Relaxed point defects in Co10GeB3 (Fm-3m)

Each is one defect in a periodic cell, named by the atoms that it adds and removes. Nearby atoms may have rearranged, and its site needn't be the most stable one. Unless it was free, the lattice is the bulk crystal's, which may come from another functional.

Ru in place of one Co atom (B24Co79Ge8Ru, net moment 94.9 μB), relaxed in r2SCAN:
112
Lattice="0 0 -10.333 10.333 0 0 0 -10.333 0" pbc="T T T"
B 2.911 -10.325 -10.325
B 7.422 -10.325 -10.325
B 0 -2.902 -10.326
B 5.166 -2.289 -10.331
Co 3.935 -9.09 -9.09
Co 6.398 -9.09 -9.09
Co 1.244 -6.385 -9.105
Co 9.089 -6.385 -9.105
Co 1.243 -3.917 -9.094
Co 9.09 -3.917 -9.094
Co 3.939 -1.233 -9.093
Co 6.394 -1.233 -9.093
Ru 0 -8.659 -8.659
Co 5.166 -6.895 -8.598
Co 3.435 -5.163 -8.597
Co 6.898 -5.163 -8.597
Co 5.166 -3.429 -8.595
Co 0 -1.718 -8.611
Co 1.771 -0.05 -8.588
Co 8.562 -0.05 -8.588
B 0 -5.155 -8.081
B 5.166 0 -8.041
Ge 2.585 -7.753 -7.753
Ge 7.748 -7.753 -7.753
Ge 2.609 -2.586 -7.753
Ge 7.724 -2.586 -7.753
B 5.166 -5.163 -7.448
B 0 -0.057 -7.388
Co 5.166 -8.598 -6.895
Co 0 -6.884 -6.884
Co 1.726 -5.163 -6.894
Co 8.607 -5.163 -6.894
Co 0 -3.44 -6.891
Co 5.166 -1.739 -6.895
Co 3.442 -0.003 -6.886
Co 6.89 -0.003 -6.886
Co 1.244 -9.105 -6.385
Co 9.089 -9.105 -6.385
Co 3.927 -6.408 -6.408
Co 6.406 -6.408 -6.408
Co 3.931 -3.932 -6.401
Co 6.402 -3.932 -6.401
Co 1.251 -1.258 -6.389
Co 9.082 -1.258 -6.389
Co 3.435 -8.597 -5.163
Co 6.898 -8.597 -5.163
B 0 -8.081 -5.155
B 5.166 -7.448 -5.163
Co 1.726 -6.894 -5.163
Co 8.607 -6.894 -5.163
B 2.91 -5.17 -5.17
B 7.423 -5.17 -5.17
Co 1.727 -3.446 -5.167
Co 8.606 -3.446 -5.167
B 5.166 -2.883 -5.163
B 0 -2.268 -5.153
Co 3.433 -1.74 -5.16
Co 6.9 -1.74 -5.16
B 2.291 -0.003 -5.151
B 8.042 -0.003 -5.151
Co 1.243 -9.094 -3.917
Co 9.09 -9.094 -3.917
Co 3.931 -6.401 -3.932
Co 6.402 -6.401 -3.932
Co 3.931 -3.933 -3.933
Co 6.402 -3.933 -3.933
Co 1.241 -1.243 -3.917
Co 9.092 -1.243 -3.917
Co 5.166 -8.595 -3.429
Co 0 -6.891 -3.44
Co 1.727 -5.167 -3.446
Co 8.606 -5.167 -3.446
Co 0 -3.438 -3.438
Co 5.166 -1.737 -3.428
Co 3.434 -0.002 -3.426
Co 6.899 -0.002 -3.426
B 0 -10.326 -2.902
B 5.166 -5.163 -2.883
Ge 2.609 -7.753 -2.586
Ge 7.724 -7.753 -2.586
Ge 2.613 -2.584 -2.584
Ge 7.72 -2.584 -2.584
B 5.166 -10.331 -2.289
B 0 -5.153 -2.268
Co 0 -8.611 -1.718
Co 5.166 -6.895 -1.739
Co 3.433 -5.16 -1.74
Co 6.9 -5.16 -1.74
Co 5.166 -3.428 -1.737
Co 0 -1.725 -1.725
Co 1.738 -0.023 -1.728
Co 8.595 -0.023 -1.728
Co 1.251 -6.389 -1.258
Co 9.082 -6.389 -1.258
Co 3.939 -9.093 -1.233
Co 6.394 -9.093 -1.233
Co 1.241 -3.917 -1.243
Co 9.092 -3.917 -1.243
Co 3.936 -1.233 -1.233
Co 6.397 -1.233 -1.233
B 0 -7.388 -0.057
Co 1.771 -8.588 -0.05
Co 8.562 -8.588 -0.05
B 5.166 -8.041 0
Co 3.442 -6.886 -0.003
Co 6.89 -6.886 -0.003
B 2.291 -5.151 -0.003
B 8.042 -5.151 -0.003
Co 3.434 -3.426 -0.002
Co 6.899 -3.426 -0.002
Co 1.738 -1.728 -0.023
Co 8.595 -1.728 -0.023

Ru in place of one Ge atom (B24Co80Ge7Ru, net moment 97.4 μB), relaxed in r2SCAN:
112
Lattice="0 0 -10.333 10.333 0 0 0 -10.333 0" pbc="T T T"
Co 1.749 -8.585 -10.317
Co 3.421 -6.913 -10.317
B 8.059 -5.168 -10.331
B 5.166 -2.275 -10.331
Co 8.605 -1.729 -10.332
Co 3.955 -9.116 -9.117
Co 6.409 -9.094 -9.094
Co 1.218 -6.379 -9.117
Co 9.096 -6.405 -9.093
Co 1.241 -3.924 -9.093
Co 9.097 -3.929 -9.093
Co 3.93 -1.238 -9.093
Co 6.406 -1.237 -9.094
Co 1.749 -10.317 -8.585
Co 8.605 -10.332 -8.603
Co 0.017 -8.585 -8.585
Co 5.154 -6.913 -8.585
Co 3.421 -5.18 -8.585
Co 6.901 -5.162 -8.601
Co 5.172 -3.433 -8.601
Co 0.001 -1.729 -8.603
B -0.001 -5.162 -8.043
B 5.172 -0.002 -8.043
Ru 2.586 -7.748 -7.749
Ge 7.749 -7.746 -7.747
Ge 2.589 -2.583 -7.747
Ge 7.75 -2.583 -7.747
B 5.171 -5.163 -7.454
B 0.001 -0.001 -7.45
Co 3.421 -10.317 -6.913
Co 5.154 -8.584 -6.913
Co 0.017 -6.913 -6.913
Co 1.749 -5.18 -6.913
Co 8.603 -5.164 -6.897
Co 0.001 -3.433 -6.897
Co 5.171 -1.732 -6.897
Co 6.901 0 -6.898
Co 1.218 -9.117 -6.379
Co 9.096 -9.092 -6.405
Co 3.954 -6.38 -6.381
Co 6.407 -6.403 -6.403
Co 3.931 -3.927 -6.404
Co 6.405 -3.928 -6.404
Co 1.242 -1.239 -6.405
Co 9.098 -1.236 -6.406
B 8.059 -10.33 -5.169
Co 3.421 -8.584 -5.18
Co 6.9 -8.6 -5.162
B -0.001 -8.043 -5.163
B 5.171 -7.453 -5.164
Co 1.749 -6.912 -5.18
Co 8.603 -6.896 -5.164
B 2.882 -5.163 -5.164
B 7.444 -5.166 -5.167
Co 1.733 -3.434 -5.162
Co 8.604 -3.434 -5.164
B 5.167 -2.889 -5.167
B 0.003 -2.273 -5.168
Co 3.437 -1.732 -5.163
Co 6.9 -1.73 -5.163
B 2.292 -0.002 -5.162
Co 1.241 -9.093 -3.925
Co 9.097 -9.093 -3.929
Co 3.931 -6.403 -3.928
Co 6.405 -6.403 -3.929
Co 3.93 -3.929 -3.929
Co 6.408 -3.926 -3.926
Co 1.241 -1.237 -3.929
Co 9.096 -1.238 -3.928
Co 5.171 -8.601 -3.434
Co 0.001 -6.897 -3.433
Co 1.733 -5.162 -3.434
Co 8.604 -5.163 -3.435
Co 0.001 -3.435 -3.435
Co 5.171 -1.73 -3.435
Co 3.437 0 -3.433
Co 6.9 0 -3.435
B 5.167 -5.167 -2.889
B 0.002 0.001 -2.894
Ge 2.589 -7.746 -2.583
Ge 7.75 -7.747 -2.583
Ge 2.587 -2.583 -2.583
Ge 7.752 -2.582 -2.583
B 5.166 -10.331 -2.275
B 0.003 -5.168 -2.274
Co 8.605 -10.332 -1.729
Co 0.001 -8.603 -1.73
Co 5.171 -6.897 -1.732
Co 3.437 -5.163 -1.732
Co 6.9 -5.163 -1.73
Co 5.171 -3.434 -1.73
Co 0.002 -1.729 -1.729
Co 1.731 0 -1.73
Co 3.93 -9.093 -1.238
Co 6.406 -9.093 -1.237
Co 1.241 -6.404 -1.239
Co 9.098 -6.406 -1.236
Co 1.241 -3.928 -1.237
Co 9.095 -3.927 -1.239
Co 3.929 -1.236 -1.236
Co 6.407 -1.239 -1.239
Co 8.605 -8.603 0.001
B 5.172 -8.042 -0.003
B 0.001 -7.45 -0.002
Co 6.901 -6.897 -0.001
B 2.292 -5.162 -0.003
Co 3.437 -3.432 -0.001
Co 6.9 -3.434 -0.001
B 0.001 -2.894 0
Co 1.731 -1.729 0
B 2.884 0 -0.001
B 7.44 0 -0.001

Ru in place of one B atom (B23Co80Ge8Ru, net moment 97.7 μB), relaxed in r2SCAN:
112
Lattice="0 0 -10.333 10.333 0 0 0 -10.333 0" pbc="T T T"
Co 6.354 -9.087 -9.087
Co 1.189 -6.385 -9.135
Co 9.084 -6.411 -9.106
Co 1.189 -3.948 -9.135
Co 9.084 -3.922 -9.106
Co 6.354 -1.246 -9.087
Co 3.816 -8.735 -8.735
Co 3.816 -1.598 -8.735
Co 1.869 0 -8.653
Co 0.015 -8.636 -8.636
Co 5.232 -6.835 -8.616
Co 3.428 -5.166 -8.585
Co 6.94 -5.166 -8.586
Co 5.232 -3.498 -8.616
Co 0.015 -1.697 -8.636
Co 8.568 0 -8.602
B 5.079 0 -8.079
B 10.311 -5.166 -8.043
Ge 7.771 -7.756 -7.756
Ge 7.771 -2.577 -7.756
Ge 2.305 -7.542 -7.542
Ge 2.305 -2.791 -7.542
B 10.325 0 -7.484
B 5.172 -5.166 -7.41
Co 10.29 -6.934 -6.934
Co 1.718 -5.166 -6.906
Co 8.606 -5.166 -6.897
Co 10.29 -3.399 -6.934
Co 6.882 0 -6.894
Co 5.232 -8.616 -6.835
Co 5.232 -1.717 -6.835
Co 3.453 0 -6.835
Co 1.189 -9.135 -6.385
Co 9.084 -9.106 -6.411
Co 3.949 -6.4 -6.4
Co 6.425 -6.405 -6.405
Co 3.949 -3.933 -6.4
Co 6.425 -3.928 -6.405
Co 1.189 -1.198 -6.385
Co 9.084 -1.227 -6.411
Co 3.428 -8.585 -5.166
Co 6.94 -8.586 -5.166
B 10.311 -8.043 -5.166
B 5.172 -7.41 -5.166
Co 1.718 -6.906 -5.166
Co 8.606 -6.897 -5.166
B 2.878 -5.166 -5.166
B 7.467 -5.166 -5.166
Co 1.718 -3.427 -5.166
Co 8.606 -3.436 -5.166
B 5.172 -2.923 -5.166
B 10.311 -2.289 -5.166
Co 3.428 -1.748 -5.166
Co 6.94 -1.747 -5.166
B 2.255 0 -5.166
B 8.067 0 -5.166
Co 1.189 -9.135 -3.948
Co 9.084 -9.106 -3.922
Co 3.949 -6.4 -3.933
Co 6.425 -6.405 -3.928
Co 3.949 -3.933 -3.933
Co 6.425 -3.928 -3.928
Co 1.189 -1.198 -3.948
Co 9.084 -1.227 -3.922
Co 5.232 -8.616 -3.498
Co 5.232 -1.717 -3.498
Co 3.453 0 -3.498
Co 10.29 -6.934 -3.399
Co 1.718 -5.166 -3.427
Co 8.606 -5.166 -3.436
Co 10.29 -3.399 -3.399
Co 6.882 0 -3.439
B 5.172 -5.166 -2.923
Ge 2.305 -7.542 -2.791
Ge 2.305 -2.791 -2.791
B 10.325 0 -2.849
Ge 7.771 -7.756 -2.577
Ge 7.771 -2.577 -2.577
B 10.311 -5.166 -2.289
B 5.079 0 -2.254
Co 0.015 -8.636 -1.697
Co 5.232 -6.835 -1.717
Co 3.428 -5.166 -1.748
Co 6.94 -5.166 -1.747
Co 5.232 -3.498 -1.717
Co 0.015 -1.697 -1.697
Co 1.869 0 -1.68
Co 8.568 0 -1.731
Co 3.816 -8.735 -1.598
Co 3.816 -1.598 -1.598
Co 6.354 -9.087 -1.246
Co 1.189 -6.385 -1.198
Co 9.084 -6.411 -1.227
Co 1.189 -3.948 -1.198
Co 9.084 -3.922 -1.227
Co 6.354 -1.246 -1.246
Co 1.869 -8.653 0
Co 8.568 -8.602 0
B 5.079 -8.079 0
B 10.325 -7.484 0
Co 6.882 -6.894 0
Co 3.453 -6.835 0
B 2.255 -5.166 0
B 8.067 -5.166 0
Co 3.453 -3.498 0
Co 6.882 -3.439 0
B 10.325 -2.849 0
B 5.079 -2.254 0
Co 1.869 -1.68 0
Co 8.568 -1.731 0
Ru 4.426 0 0
B 7.423 0 0

Ga in place of one Co atom (B24Co79GaGe8, net moment 91.4 μB), relaxed in r2SCAN:
112
Lattice="0 0 -10.333 10.333 0 0 0 -10.333 0" pbc="T T T"
B 5.169 -8.065 -10.318
B 2.27 -5.176 -10.319
B 8.067 -5.177 -10.32
B 5.169 -2.263 -10.324
Co 3.932 -9.104 -9.105
Co 6.406 -9.104 -9.104
Co 1.247 -6.426 -9.094
Co 9.091 -6.426 -9.094
Co 1.235 -3.942 -9.096
Co 9.101 -3.942 -9.096
Co 3.931 -1.237 -9.092
Co 6.406 -1.237 -9.092
Ga 0.007 -8.566 -8.567
Co 5.168 -6.9 -8.592
Co 3.442 -5.16 -8.601
Co 6.895 -5.16 -8.601
Co 5.168 -3.43 -8.604
Co 0.002 -1.771 -8.584
Co 1.748 -0.038 -8.596
Co 8.592 -0.033 -8.598
B 5.169 -10.318 -8.065
B 0.002 -5.188 -8.081
Ge 2.572 -2.581 -7.769
Ge 7.765 -2.581 -7.768
Ge 2.672 -7.731 -7.732
Ge 7.666 -7.731 -7.731
B 5.169 -5.155 -7.443
B 0.003 -0.072 -7.417
Co 5.168 -8.592 -6.901
Co 1.747 -5.172 -6.897
Co 8.59 -5.172 -6.897
Co 0.001 -3.469 -6.876
Co 5.168 -1.72 -6.895
Co 3.443 -0.012 -6.899
Co 6.896 -0.011 -6.9
Co 0.001 -6.825 -6.825
Co 1.247 -9.093 -6.426
Co 9.091 -9.094 -6.427
Co 3.948 -6.374 -6.375
Co 6.39 -6.375 -6.375
Co 3.929 -3.906 -6.402
Co 6.408 -3.907 -6.402
Co 1.249 -1.249 -6.394
Co 9.089 -1.248 -6.394
B 2.27 -10.319 -5.176
B 8.067 -10.319 -5.177
Co 3.442 -8.6 -5.16
Co 6.895 -8.6 -5.161
B 0.002 -8.08 -5.189
B 5.169 -7.443 -5.156
Co 1.747 -6.896 -5.173
Co 8.59 -6.897 -5.172
B 2.913 -5.152 -5.153
B 7.423 -5.153 -5.153
Co 1.735 -3.437 -5.169
Co 8.602 -3.437 -5.17
B 5.17 -2.897 -5.157
B 0.003 -2.271 -5.16
Co 3.444 -1.718 -5.154
Co 6.894 -1.718 -5.154
Co 1.235 -9.095 -3.943
Co 9.101 -9.095 -3.943
Co 3.929 -6.401 -3.907
Co 6.408 -6.402 -3.907
Co 3.926 -3.911 -3.912
Co 6.413 -3.911 -3.912
Co 1.24 -1.234 -3.932
Co 9.097 -1.234 -3.932
Co 0.001 -6.875 -3.47
Co 5.168 -8.603 -3.431
Co 1.735 -5.169 -3.437
Co 8.602 -5.169 -3.437
Co 0.001 -3.443 -3.443
Co 5.169 -1.721 -3.43
Co 3.436 -0.012 -3.437
Co 6.901 -0.012 -3.437
B 5.17 -5.156 -2.897
B 0.002 0 -2.88
Ge 2.572 -7.768 -2.582
Ge 7.765 -7.768 -2.581
Ge 2.561 -2.565 -2.566
Ge 7.776 -2.565 -2.566
B 5.169 -10.324 -2.264
B 0.003 -5.16 -2.272
Co 0.002 -8.584 -1.771
Co 5.168 -6.895 -1.72
Co 3.444 -5.153 -1.719
Co 6.894 -5.154 -1.718
Co 5.169 -3.429 -1.721
Co 0.001 -1.745 -1.746
Co 1.734 -0.003 -1.74
Co 8.604 -0.001 -1.739
Co 3.931 -9.092 -1.237
Co 6.406 -9.092 -1.237
Co 1.249 -6.393 -1.249
Co 9.089 -6.394 -1.249
Co 1.24 -3.932 -1.234
Co 9.097 -3.932 -1.234
Co 3.931 -1.235 -1.236
Co 6.406 -1.236 -1.236
B 0.003 -7.417 -0.072
Co 1.748 -8.596 -0.038
Co 8.591 -8.598 -0.033
Co 3.443 -6.898 -0.012
Co 6.896 -6.9 -0.011
Co 3.436 -3.436 -0.013
Co 6.901 -3.436 -0.012
B 0.002 -2.879 0
Co 1.734 -1.739 -0.003
Co 8.604 -1.739 -0.002
B 2.871 0 0
B 7.464 -0.001 -0.001

Ga in place of one Ge atom (B24Co80GaGe7, net moment 96 μB), relaxed in r2SCAN:
112
Lattice="0 0 -10.333 10.333 0 0 0 -10.333 0" pbc="T T T"
Co 1.734 -8.6 -10.318
Co 8.606 -8.603 -10.326
Co 3.437 -6.897 -10.321
Co 6.898 -6.895 -10.329
Co 3.439 -3.436 -10.329
Co 6.898 -3.436 -10.33
Co 1.731 -1.727 -10.326
Co 8.607 -1.726 -10.328
Co 3.953 -9.116 -9.117
Co 6.413 -9.093 -9.094
Co 1.218 -6.381 -9.117
Co 9.09 -6.405 -9.092
Co 1.241 -3.92 -9.093
Co 9.095 -3.926 -9.095
Co 3.929 -1.244 -9.093
Co 6.408 -1.239 -9.095
Co 1.734 -10.318 -8.601
Co 8.606 -10.326 -8.603
Co 0.016 -8.6 -8.601
Co 5.156 -6.897 -8.6
Co 3.437 -5.177 -8.601
Co 6.898 -5.169 -8.602
Co 5.165 -3.436 -8.602
Co 0.008 -1.727 -8.603
B 10.33 -5.158 -8.067
B 5.176 -0.004 -8.066
Ga 2.587 -7.747 -7.749
Ge 7.747 -7.748 -7.749
Ge 2.586 -2.584 -7.75
Ge 7.751 -2.582 -7.749
B 5.174 -5.16 -7.435
B 10.329 -0.005 -7.431
Co 3.437 -10.32 -6.897
Co 6.898 -10.328 -6.895
Co 5.155 -8.6 -6.898
Co 0.016 -6.896 -6.897
Co 1.734 -5.179 -6.898
Co 8.607 -5.171 -6.895
Co 0.007 -3.436 -6.895
Co 5.163 -1.728 -6.895
Co 1.218 -9.116 -6.381
Co 9.09 -9.091 -6.406
Co 3.954 -6.38 -6.381
Co 6.412 -6.404 -6.404
Co 3.93 -3.921 -6.405
Co 6.408 -3.926 -6.403
Co 1.242 -1.244 -6.405
Co 9.096 -1.238 -6.403
Co 3.437 -8.6 -5.178
Co 6.898 -8.602 -5.17
B 10.33 -8.067 -5.158
B 5.175 -7.433 -5.16
Co 1.734 -6.897 -5.179
Co 8.606 -6.894 -5.172
B 2.903 -5.159 -5.159
B 7.439 -5.162 -5.163
Co 1.732 -3.436 -5.171
Co 8.607 -3.437 -5.17
B 5.171 -2.894 -5.163
B 0 -2.27 -5.163
Co 3.439 -1.728 -5.171
Co 6.897 -1.727 -5.169
B 2.268 -0.004 -5.159
B 8.063 0 -5.164
Co 1.241 -9.093 -3.92
Co 9.095 -9.094 -3.926
Co 3.929 -6.404 -3.921
Co 6.408 -6.403 -3.926
Co 3.931 -3.925 -3.926
Co 6.408 -3.926 -3.926
Co 1.24 -1.238 -3.926
Co 9.096 -1.237 -3.927
Co 3.439 -10.328 -3.436
Co 6.897 -10.329 -3.437
Co 5.164 -8.602 -3.436
Co 0.006 -6.895 -3.437
Co 1.731 -5.17 -3.437
Co 8.607 -5.169 -3.438
Co 0.005 -3.437 -3.437
Co 5.165 -1.727 -3.438
B 5.171 -5.163 -2.894
B 0 -0.001 -2.895
Ge 2.586 -7.748 -2.583
Ge 7.752 -7.749 -2.582
Ge 2.585 -2.582 -2.582
Ge 7.753 -2.581 -2.582
B 0 -5.163 -2.271
B 5.171 -0.001 -2.271
Co 1.731 -10.326 -1.728
Co 8.607 -10.327 -1.727
Co 0.008 -8.602 -1.728
Co 5.164 -6.895 -1.728
Co 3.439 -5.17 -1.728
Co 6.897 -5.168 -1.728
Co 5.166 -3.437 -1.728
Co 0.006 -1.727 -1.727
Co 3.93 -9.092 -1.244
Co 6.408 -9.094 -1.239
Co 1.242 -6.404 -1.244
Co 9.096 -6.403 -1.238
Co 1.24 -3.926 -1.239
Co 9.096 -3.927 -1.238
Co 3.931 -1.238 -1.239
Co 6.407 -1.238 -1.238
B 5.175 -8.064 -0.004
B 10.329 -7.43 -0.006
B 2.27 -5.159 -0.004
B 8.063 -5.163 -0.001
B -0.001 -2.894 -0.002
B 5.171 -2.271 -0.001
B 2.904 -0.005 -0.006
B 7.439 -0.002 -0.002

Ga in place of one B atom (B23Co80GaGe8, net moment 94.6 μB), relaxed in r2SCAN:
112
Lattice="0 0 -10.333 10.333 0 0 0 -10.333 0" pbc="T T T"
Co 6.424 -9.094 -9.094
Co 1.216 -6.381 -9.099
Co 9.085 -6.395 -9.091
Co 1.216 -3.952 -9.099
Co 9.085 -3.938 -9.091
Co 6.424 -1.239 -9.094
Co 3.978 -8.937 -8.937
Co 3.978 -1.396 -8.937
Co 0.01 -8.584 -8.584
Co 5.206 -6.863 -8.607
Co 3.441 -5.166 -8.605
Co 6.912 -5.166 -8.596
Co 5.206 -3.47 -8.607
Co 0.01 -1.749 -8.584
Co 8.604 0 -8.599
Co 1.657 0 -8.482
B 5.19 0 -8.067
B 10.32 -5.166 -8.023
Ge 2.486 -7.683 -7.683
Ge 7.77 -7.748 -7.748
Ge 2.486 -2.65 -7.683
Ge 7.77 -2.585 -7.748
B 5.164 -5.166 -7.413
B 10.288 0 -7.415
Co 5.206 -8.607 -6.863
Co 10.327 -6.898 -6.898
Co 1.746 -5.166 -6.908
Co 8.593 -5.166 -6.895
Co 10.327 -3.435 -6.898
Co 5.206 -1.726 -6.863
Co 3.458 0 -6.876
Co 6.906 0 -6.889
Co 1.216 -9.099 -6.381
Co 9.085 -9.091 -6.395
Co 3.937 -6.401 -6.401
Co 6.413 -6.406 -6.406
Co 3.937 -3.932 -6.401
Co 6.413 -3.927 -6.406
Co 1.216 -1.234 -6.381
Co 9.085 -1.241 -6.395
Co 3.441 -8.605 -5.166
Co 6.912 -8.596 -5.166
B 10.32 -8.023 -5.166
B 5.164 -7.413 -5.166
Co 1.746 -6.908 -5.166
Co 8.593 -6.895 -5.166
B 2.881 -5.166 -5.166
B 7.457 -5.166 -5.166
Co 1.746 -3.425 -5.166
Co 8.593 -3.438 -5.166
B 5.164 -2.92 -5.166
B 10.32 -2.31 -5.166
Co 3.441 -1.728 -5.166
Co 6.912 -1.737 -5.166
B 2.264 0 -5.166
B 8.07 0 -5.166
Co 1.216 -9.099 -3.952
Co 1.216 -1.234 -3.952
Co 9.085 -9.091 -3.938
Co 3.937 -6.401 -3.932
Co 6.413 -6.406 -3.927
Co 3.937 -3.932 -3.932
Co 6.413 -3.927 -3.927
Co 9.085 -1.241 -3.938
Co 5.206 -8.607 -3.47
Co 5.206 -1.726 -3.47
Co 3.458 0 -3.457
Co 10.327 -6.898 -3.435
Co 1.746 -5.166 -3.425
Co 8.593 -5.166 -3.438
Co 10.327 -3.435 -3.435
Co 6.906 0 -3.444
B 5.164 -5.166 -2.92
B 10.288 0 -2.918
Ge 2.486 -7.683 -2.65
Ge 7.77 -7.748 -2.585
Ge 2.486 -2.65 -2.65
Ge 7.77 -2.585 -2.585
B 10.32 -5.166 -2.31
B 5.19 0 -2.266
Co 1.657 0 -1.851
Co 0.01 -8.584 -1.749
Co 5.206 -6.863 -1.726
Co 3.441 -5.166 -1.728
Co 6.912 -5.166 -1.737
Co 5.206 -3.47 -1.726
Co 0.01 -1.749 -1.749
Co 8.604 0 -1.734
Co 3.978 -8.937 -1.396
Co 3.978 -1.396 -1.396
Co 6.424 -9.094 -1.239
Co 1.216 -6.381 -1.234
Co 9.085 -6.395 -1.241
Co 1.216 -3.952 -1.234
Co 9.085 -3.938 -1.241
Co 6.424 -1.239 -1.239
Co 8.604 -8.599 0
Co 1.657 -8.482 0
B 5.19 -8.067 0
B 10.288 -7.415 0
Co 3.458 -6.876 0
Co 6.906 -6.889 0
B 2.264 -5.166 0
B 8.07 -5.166 0
Co 3.458 -3.457 0
Co 6.906 -3.444 0
B 10.288 -2.918 0
B 5.19 -2.266 0
Co 1.657 -1.851 0
Co 8.604 -1.734 0
Ga 2.968 0 0
B 7.461 0 0

Rh in place of one Co atom (B24Co79Ge8Rh, net moment 94.5 μB), relaxed in r2SCAN:
112
Lattice="0 0 -10.333 10.333 0 0 0 -10.333 0" pbc="T T T"
B 2.875 -10.332 -10.332
B 0.001 -7.458 -10.332
Co 3.442 -6.891 -10.319
Co 3.953 -9.108 -9.108
Co 6.416 -9.099 -9.099
Co 1.225 -6.38 -9.108
Co 9.097 -6.397 -9.101
Co 1.234 -3.917 -9.099
Co 9.095 -3.922 -9.1
Co 3.936 -1.236 -9.101
Co 6.411 -1.237 -9.1
Co 10.329 -8.587 -8.587
Co 5.217 -6.892 -8.648
Co 6.91 -5.153 -8.615
Co 3.44 -5.116 -8.648
Co 5.18 -3.423 -8.615
Co 10.331 -1.732 -8.596
Co 1.746 -0.004 -8.587
Co 8.601 -0.002 -8.596
B 10.321 -5.162 -8.075
B 5.171 -0.012 -8.075
Ge 2.473 -7.86 -7.86
Ge 7.787 -7.771 -7.771
Ge 7.761 -2.572 -7.758
Ge 2.562 -2.546 -7.771
B 0.001 -10.332 -7.458
B 5.194 -5.139 -7.468
Co 3.442 -10.319 -6.891
Co 5.217 -8.648 -6.892
Co 0.014 -6.891 -6.891
Co 8.609 -5.162 -6.891
Co 1.685 -5.116 -6.892
Co 10.322 -3.427 -6.899
Co 5.171 -1.723 -6.891
Co 6.906 -0.011 -6.899
Rh 3.869 -6.464 -6.464
Co 1.225 -9.108 -6.38
Co 9.097 -9.101 -6.397
Co 6.439 -6.421 -6.421
Co 3.912 -3.894 -6.421
Co 6.408 -3.925 -6.41
Co 1.232 -1.236 -6.397
Co 9.096 -1.237 -6.401
Co 6.91 -8.615 -5.153
B 10.321 -8.075 -5.162
Co 8.609 -6.891 -5.162
B 7.428 -5.166 -5.166
Co 1.718 -3.423 -5.153
Co 8.604 -3.437 -5.16
B 5.167 -2.905 -5.166
B 10.329 -2.262 -5.164
Co 3.442 -1.723 -5.162
Co 6.896 -1.729 -5.16
B 2.258 -0.012 -5.162
B 8.071 -0.004 -5.164
Co 3.44 -8.648 -5.116
B 5.194 -7.468 -5.139
Co 1.685 -6.892 -5.116
B 2.865 -5.139 -5.139
Co 1.234 -9.099 -3.917
Co 9.095 -9.1 -3.922
Co 3.912 -6.421 -3.894
Co 6.408 -6.41 -3.925
Co 3.923 -3.925 -3.925
Co 6.406 -3.927 -3.927
Co 1.232 -1.237 -3.922
Co 9.095 -1.238 -3.924
Co 5.18 -8.615 -3.423
Co 10.322 -6.899 -3.427
Co 1.718 -5.153 -3.423
Co 8.604 -5.16 -3.437
Co 10.324 -3.435 -3.435
Co 5.173 -1.729 -3.437
Co 3.434 -0.011 -3.427
Co 6.898 -0.009 -3.435
B 5.167 -5.166 -2.905
B -0.001 -0.001 -2.864
Ge 7.761 -7.758 -2.572
Ge 2.575 -2.572 -2.572
Ge 7.756 -2.577 -2.577
Ge 2.562 -7.771 -2.546
B 10.329 -5.164 -2.262
B 5.169 -0.004 -2.262
Co 10.331 -8.596 -1.732
Co 5.171 -6.891 -1.723
Co 3.442 -5.162 -1.723
Co 6.896 -5.16 -1.729
Co 5.173 -3.437 -1.729
Co 10.332 -1.735 -1.735
Co 1.737 -0.002 -1.732
Co 8.597 -0.001 -1.735
Co 3.936 -9.101 -1.236
Co 6.411 -9.1 -1.237
Co 1.232 -6.397 -1.236
Co 9.096 -6.401 -1.237
Co 1.232 -3.922 -1.237
Co 9.095 -3.924 -1.238
Co 3.932 -1.237 -1.237
Co 6.409 -1.238 -1.238
Co 1.746 -8.587 -0.004
Co 8.601 -8.596 -0.002
B 5.171 -8.075 -0.012
Co 6.906 -6.899 -0.011
B 2.258 -5.162 -0.012
B 8.071 -5.164 -0.004
Co 3.434 -3.427 -0.011
Co 6.898 -3.435 -0.009
B -0.001 -2.864 -0.001
B 5.169 -2.262 -0.004
Co 1.737 -1.732 -0.002
Co 8.597 -1.735 -0.001
B 7.469 -0.001 -0.001
